Relaxed point defects in TiW3N4 (Pm-3m)

Each is one defect in a periodic cell, named by the atoms that it adds and removes. Nearby atoms may have rearranged, and its site needn't be the most stable one. Unless it was free, the lattice is the bulk crystal's, which may come from another functional.

One N vacancy (N35Ti9W27), relaxed in r2SCAN:
71
Lattice="0 -4.3053 -8.6105 -8.6105 0 4.3053 -4.3053 8.6105 0" pbc="T T T"
Ti -4.316 4.31 -8.496
N -1.943 -1.91 -6.614
W -4.503 2.095 -6.564
W -6.352 0.198 -6.516
N -4.193 -0.071 -6.441
W -2.004 0.264 -6.406
N -4.433 4.266 -6.393
W -6.594 4.582 -6.397
W -4.041 -2.204 -6.309
N -6.646 2.341 -6.269
W -10.712 2.301 -4.57
N -8.649 -2.217 -4.433
Ti -8.563 4.258 -4.353
W -2.153 -2.153 -4.305
Ti -8.606 -0.115 -4.316
Ti -4.42 0.011 -4.301
N -2.203 -0.037 -4.301
N -6.522 0.128 -4.344
N -8.606 2.103 -4.268
N -4.305 2.153 -4.305
N -6.408 4.342 -4.309
Ti -4.19 4.294 -4.31
N -10.736 4.421 -4.293
N -4.317 -2.18 -4.189
N -10.746 0.112 -4.234
W -6.457 -2.017 -4.078
W -6.518 2.288 -4.029
N -10.919 2.362 -2.396
W -8.383 -2.151 -2.289
N -1.964 1.964 -2.341
W -4.57 6.509 -2.301
W -2.017 -0.277 -2.213
W -6.322 -0.228 -2.151
N -4.178 0.039 -2.217
W -8.611 2.153 -2.153
W -6.607 4.041 -2.204
N -8.726 4.317 -2.18
N -4.418 4.376 -2.17
W -10.899 4.533 -2.154
N -8.495 -0.012 -2.125
W -4.107 2.21 -2.047
N -6.667 6.215 -1.996
W -8.838 6.457 -2.017
N -6.302 1.943 -1.91
W -10.703 2.017 -0.277
W -2.21 2.259 -0.198
W -10.764 6.322 -0.228
N -8.598 -2.125 -0.116
Ti -4.294 -0.005 -0.115
N -6.475 4.193 -0.071
N -4.234 6.475 -0.112
N -6.485 -0.116 -0.012
Ti -8.658 0.047 0.047
N -2.153 0 0
N -8.615 2.203 -0.037
N -10.699 4.178 0.039
Ti -4.305 4.305 0
Ti -8.615 4.42 0.011
N -4.376 2.135 0.112
N -8.572 6.522 0.128
W -6.4 6.352 0.198
W -6.509 2.004 0.264
N -11.006 6.302 1.943
W -8.334 2.092 2.017
N -4.342 -0.004 2.103
N -8.574 0.004 2.203
W -6.458 0 2.153
W -10.869 4.107 2.21
N -8.611 4.305 2.153
W -8.887 6.518 2.288
N -6.215 2.309 2.362
